Relaxed structures: amorphous Co64B18P18

A learned potential made each cell by melting and quenching, and DFT then relaxed it at 0 K.

A cell of the glass, with its volume free (18 B, 64 Co and 18 P atoms), relaxed in r2SCAN:
100
Lattice="9.9747 0 0 0 9.9747 0 0 0 9.9747" pbc="T T T"
Co 1.259 5.773 0.238
Co 4.454 7.036 0.449
B 8.623 0.321 0.665
P 6.917 4.275 0.653
P 6.527 7.7 0.72
Co 4.081 0.492 0.931
Co 8.041 6.12 0.857
Co 8.239 2.29 1.007
Co 6.697 0.083 1.09
Co 2.135 2.112 1.132
P 0.357 3.208 1.365
P 9.928 7.154 1.394
Co 2.263 8.012 1.53
Co 0.106 9.373 1.598
Co 5.755 2.535 1.688
P 3.725 3.401 1.773
Co 2.968 5.474 1.955
Co 5.677 5.606 2.02
P 2.068 0.178 2.216
Co 0.039 5.114 2.329
B 8.411 0.439 2.36
Co 8.135 8.154 2.392
Co 5.68 8.298 2.549
Co 7.708 4.266 2.684
P 3.96 7.173 2.671
P 5.377 0.54 2.769
Co 0.28 1.647 2.911
Co 1.954 3.584 3.191
Co 3.575 1.627 3.253
Co 7.764 2.015 3.468
Co 0.398 7.725 3.488
Co 4.418 4.185 3.642
B 9.246 3.389 3.677
P 1.496 5.705 3.773
Co 6.902 9.776 4.047
Co 9.267 9.8 4.033
P 6.332 4.814 4.247
Co 8.723 6.111 4.176
P 7.081 7.585 4.22
Co 1.759 0.034 4.365
Co 2.684 7.468 4.367
Co 4.234 9.322 4.371
Co 5.105 6.645 4.466
P 1.729 2.18 4.843
B 3.742 3.168 5.121
Co 0.451 4.234 5.061
Co 8.021 3.933 5.241
B 7.239 1.298 5.313
Co 9.532 1.901 5.306
Co 5.726 2.731 5.334
B 5.55 0.554 5.386
Co 2.802 5 5.38
Co 0.77 6.676 5.675
P 0.284 8.775 5.689
Co 3.613 1.276 5.752
Co 6.12 8.476 5.93
Co 7.015 6.104 6.036
B 4.193 7.791 5.956
B 9.133 5.487 6.214
Co 2.524 8.904 6.437
Co 8.381 9.931 6.371
B 2.711 6.79 6.478
B 4.446 9.568 6.512
B 1.796 3.864 6.766
Co 7.655 2.357 6.931
Co 4.659 5.976 6.875
Co 1.712 1.806 7.141
Co 3.895 3.477 7.143
P 6.092 4.125 7.067
Co 6.036 0.533 7.345
Co 9.867 3.48 7.273
Co 8.992 7.382 7.34
B 9.437 1.493 7.42
B 2.803 5.166 7.404
B 1.2 7.662 7.416
Co 0.448 9.704 7.726
Co 8.036 4.852 7.802
P 7.231 8.729 7.813
Co 0.663 5.659 7.886
Co 4.826 8.176 7.956
Co 3.704 0.52 8.299
Co 2.802 6.831 8.503
B 8.578 2.726 8.695
Co 6.775 6.796 8.679
Co 8.037 0.709 8.817
Co 1.866 3.725 8.825
Co 6.613 2.909 9.033
B 2.367 1.769 9.111
Co 5.32 4.946 9.054
B 9.04 6.308 9.102
Co 0.274 1.833 9.323
Co 0.746 7.882 9.345
P 5.607 1.068 9.414
P 3.392 8.672 9.543
Co 4.083 2.783 9.64
B 9.879 9.76 9.605
Co 9.349 4.284 9.754
P 3.319 5.083 9.807
Co 8.362 8.359 9.753
Co 1.83 0.023 9.944

A cell of the glass, with its volume free (18 B, 64 Co and 18 P atoms), relaxed in r2SCAN:
100
Lattice="9.9847 0 0 0 9.9847 0 0 0 9.9847" pbc="T T T"
P 6.984 7.963 0.018
Co 2.465 4.466 0.343
Co 6.057 5.907 0.569
P 9.84 7.398 0.642
B 5.094 2.386 0.715
Co 3.35 9.849 0.659
Co 1.249 1.042 0.833
Co 8.963 9.628 0.774
Co 9.161 2.219 0.93
Co 1.903 6.658 0.873
Co 6.705 1.339 1.087
B 2.051 2.81 1.407
B 3.829 3.507 1.391
P 3.504 7.924 1.524
Co 0.561 4.181 1.624
B 4.949 0.504 1.653
Co 8.158 4.604 1.824
Co 7.959 7.307 1.799
Co 1.261 8.755 1.901
Co 5.719 3.887 1.999
Co 3.988 5.725 2.165
Co 5.556 7.756 2.212
Co 3.601 1.751 2.299
B 0.169 0.315 2.465
B 1.925 5.533 2.572
B 6.488 5.891 2.553
B 2.04 0.546 2.672
B 8.946 2.916 2.741
Co 0.148 6.462 2.767
P 7.204 9.094 2.867
Co 0.807 2.149 3.05
Co 3.7 9.443 3.14
Co 8.436 1.026 3.245
P 6.885 2.533 3.164
Co 2.845 3.881 3.23
B 8.257 5.914 3.312
Co 5.753 0.608 3.472
Co 2.445 7.317 3.484
Co 9.262 8.676 3.46
Co 9.569 4.284 3.938
Co 7.046 7.217 4.077
P 4.532 7.615 4.118
Co 6.871 4.568 4.153
Co 1.366 9.472 4.236
Co 4.871 2.752 4.252
P 4.649 4.969 4.464
B 0.637 7.474 4.54
Co 2.772 1.497 4.61
P 1.422 3.276 4.83
Co 1.51 5.596 4.764
B 9.228 0.231 5.008
Co 9.04 6.18 5.125
Co 7.325 9.453 5.089
Co 6.993 2.037 5.405
Co 9.52 2.252 5.359
Co 5.446 6.61 5.744
Co 4.569 9.188 5.672
P 8.247 4.037 5.821
Co 3.206 4.009 5.859
Co 9.478 8.436 5.922
Co 2.031 8.009 5.997
B 2.925 0.214 6.187
P 7.593 7.454 6.214
Co 0.882 0.379 6.278
Co 4.528 1.669 6.297
Co 5.798 3.88 6.427
P 6.177 0.367 6.732
Co 0.614 4.175 6.689
P 2.152 5.831 6.918
Co 8.435 0.587 6.975
B 0.412 2.16 7.174
Co 8.568 5.574 7.41
P 4.605 7.818 7.386
Co 2.358 1.775 7.495
B 0.579 8.719 7.485
Co 4.342 5.526 7.629
B 2.114 9.492 7.689
Co 8.647 2.965 7.778
P 3.95 3.235 7.802
Co 6.533 7.056 8.055
Co 4.06 9.909 8.116
P 6.512 4.908 8.292
Co 2.71 7.398 8.326
Co 8.858 8.248 8.427
Co 0.147 0.779 8.627
Co 5.681 1.962 8.64
Co 0.676 5.834 8.756
Co 6.697 9.701 8.783
B 2.224 0.599 9.126
P 8.027 1.333 9.225
Co 0.997 3.022 9.16
Co 1.16 8.794 9.448
Co 4.778 4.106 9.636
P 9.294 4.22 9.641
P 3.84 6.117 9.747
Co 8.299 6.122 9.676
Co 4.854 8.104 9.691
Co 3.311 2.155 9.761
B 5.138 0.387 9.9
Co 7.172 3.529 9.855

A cell of the glass, with its volume free (18 B, 64 Co and 18 P atoms), relaxed in r2SCAN:
100
Lattice="9.9641 0 0 0 9.9641 0 0 0 9.9641" pbc="T T T"
Co 0.851 0.984 0.029
P 6.235 6.276 0.12
P 0.238 7.859 0.135
Co 8.494 1.837 0.49
B 4.148 2.676 0.525
Co 9.726 5.797 0.512
P 1.407 4.536 0.643
P 7.455 9.823 0.569
Co 3.496 4.512 0.782
Co 7.446 4.463 0.815
Co 6.064 2.078 0.92
Co 8.017 7.595 0.899
Co 1.996 8.85 1.016
Co 3.859 0.706 1.076
Co 4.247 6.826 1.058
B 5.338 3.874 1.242
Co 1.948 2.629 1.563
Co 5.785 8.896 1.609
Co 9.498 9.542 1.575
B 3.844 8.617 1.718
B 7.821 2.778 2.091
Co 9.568 3.965 2.126
P 1.49 0.603 2.198
Co 6.44 6.453 2.364
Co 0.344 7.453 2.436
B 2.556 7.632 2.421
Co 7.429 0.792 2.522
Co 2.203 5.648 2.489
P 8.619 5.929 2.463
Co 9.713 1.673 2.705
Co 4.167 2.635 2.732
P 4.476 5.258 2.709
P 5.177 0.683 2.951
Co 6.308 3.981 2.957
Co 7.94 8.43 3.173
Co 2.939 9.519 3.281
Co 4.352 7.402 3.463
Co 1.841 1.829 4.104
Co 8.07 2.749 4.066
P 0.191 3.359 4.141
Co 0.283 5.585 4.138
Co 0.421 9.475 4.118
Co 1.971 7.306 4.253
B 9.662 7.579 4.412
Co 7.878 6.287 4.547
P 8.561 0.703 4.553
Co 6.455 0.233 4.667
Co 5.636 5.62 4.729
P 6.201 7.924 4.703
Co 4.106 1.06 4.843
Co 3.277 5.416 4.827
P 3.389 3.189 4.853
B 7.129 4.27 4.904
Co 5.59 2.939 5.064
P 2.245 0.03 5.374
Co 8.347 8.695 5.537
Co 1.514 3.955 5.727
Co 8.888 4.296 5.878
B 1.3 5.96 5.896
Co 4.304 7.403 5.969
Co 0.113 1.421 6.156
Co 9.448 6.718 6.302
Co 1.644 8.099 6.309
Co 7.523 2.023 6.375
P 5.429 1.12 6.566
B 4.844 5.572 6.568
Co 2.596 1.851 6.745
Co 6.189 9.119 6.722
Co 6.488 4.459 6.778
Co 6.797 6.845 6.813
P 9.897 9.348 7.008
Co 4.08 3.741 7.066
Co 3.659 9.63 7.054
Co 2.812 5.821 7.159
B 8.184 5.276 7.487
B 7.964 8.529 7.506
P 0.976 2.99 7.553
B 5.957 2.756 7.684
Co 0.332 5.115 7.833
B 1.16 6.884 7.752
B 3.068 7.702 7.827
B 4.88 8.182 7.752
P 9.019 1.58 8.13
Co 7.734 3.338 8.502
Co 4.722 6.425 8.549
Co 6.935 0.858 8.577
Co 8.634 6.905 8.583
Co 1.471 8.792 8.611
Co 4.62 1.564 8.688
P 2.648 0.658 8.75
B 3.462 4.799 8.76
Co 6.462 8.304 9.032
Co 8.984 9.407 9.015
Co 2.564 2.853 9.12
B 8.65 4.928 9.136
Co 5.378 4.015 9.202
Co 0.056 3.319 9.481
Co 2.201 6.466 9.512
Co 3.997 8.77 9.482
B 5.504 0.141 9.826
